Relaxed crystal structures

Ba2HfSnO6 (Fm-3m), relaxed in r2SCANh:
{"group": "Fm-3m", "cell": {"a": 8.285}, "sites": [["Ba", "8c", 0.25, 0.25, 0.25], ["Sn", "4a", 0, 0, 0], ["Hf", "4b", 0.5, 0.5, 0.5], ["O", "24e", 0.2492, 0, 0]]}

Cd2HfSnO6 (R3), relaxed in r2SCANh:
{"group": "R3", "cell": {"a": 5.486, "c": 14.95}, "sites": [["Cd", "3a", 0, 0, 0.135], ["Cd", "3a", 0, 0, 0.8642], ["Sn", "3a", 0, 0, 0.3476], ["Hf", "3a", 0, 0, 0.6509], ["O", "9b", 0.024, 0.3848, 0.9242], ["O", "9b", 0.981, 0.6148, 0.0772]]}

La2MgSnO6 (R-3), relaxed in r2SCANh:
{"group": "R-3", "cell": {"a": 5.695, "c": 13.678}, "sites": [["La", "6c", 0, 0, 0.2498], ["Sn", "3a", 0, 0, 0], ["Mg", "3b", 0, 0, 0.5], ["O", "18f", 0.5837, 0.0031, 0.2497]]}

Lu2MgSnO6 (R3), relaxed in r2SCANh:
{"group": "R3", "cell": {"a": 5.447, "c": 14.267}, "sites": [["Lu", "3a", 0, 0, 0.288], ["Lu", "3a", 0, 0, 0.7879], ["Sn", "3a", 0, 0, 0.0013], ["Mg", "3a", 0, 0, 0.5058], ["O", "9b", 0.0531, 0.3516, 0.0692], ["O", "9b", 0.6385, 0.9441, 0.5706]]}

Lu2CdSnO6 (R3), relaxed in r2SCANh:
{"group": "R3", "cell": {"a": 5.59, "c": 14.464}, "sites": [["Cd", "3a", 0, 0, 0.288], ["Lu", "3a", 0, 0, 0.7949], ["Sn", "3a", 0, 0, 0.0094], ["Lu", "3a", 0, 0, 0.5114], ["O", "9b", 0.0361, 0.3365, 0.0781], ["O", "9b", 0.6262, 0.9328, 0.5787]]}

Lu2CdSnO6 (Pm), relaxed in r2SCANh:
{"group": "Pm", "cell": {"a": 6.414, "b": 3.403, "c": 5.781, "beta": 86.68}, "sites": [["Sn", "1a", 0.3333, 0, 0.248], ["Cd", "1b", 0.8563, 0.5, 0.2497], ["Lu", "1a", 0.6336, 0, 0.7465], ["Lu", "1b", 0.1567, 0.5, 0.7683], ["O", "1a", 0.3315, 0, 0.6315], ["O", "1b", 0.8289, 0.5, 0.6947], ["O", "1a", 0.6415, 0, 0.3297], ["O", "1b", 0.1815, 0.5, 0.3681], ["O", "1a", 0.0731, 0, 0.0298], ["O", "1b", 0.4527, 0.5, -0.0066]]}

Lu2CdSnO6 (Cm), relaxed in r2SCANh:
{"group": "Im", "cell": {"a": 5.52, "b": 5.763, "c": 8.118, "beta": 89.3}, "sites": [["Sn", "2a", 0, 0, 0], ["Lu", "2a", 0.0001, 0, 0.5023], ["Lu", "2a", 0.5416, 0, 0.2512], ["Cd", "2a", 0.4698, 0, 0.75], ["O", "2a", 0.1545, 0, 0.2376], ["O", "2a", 0.8592, 0, 0.7606], ["O", "4b", 0.2279, 0.2534, 0.9204], ["O", "4b", 0.749, 0.2349, 0.0812]]}
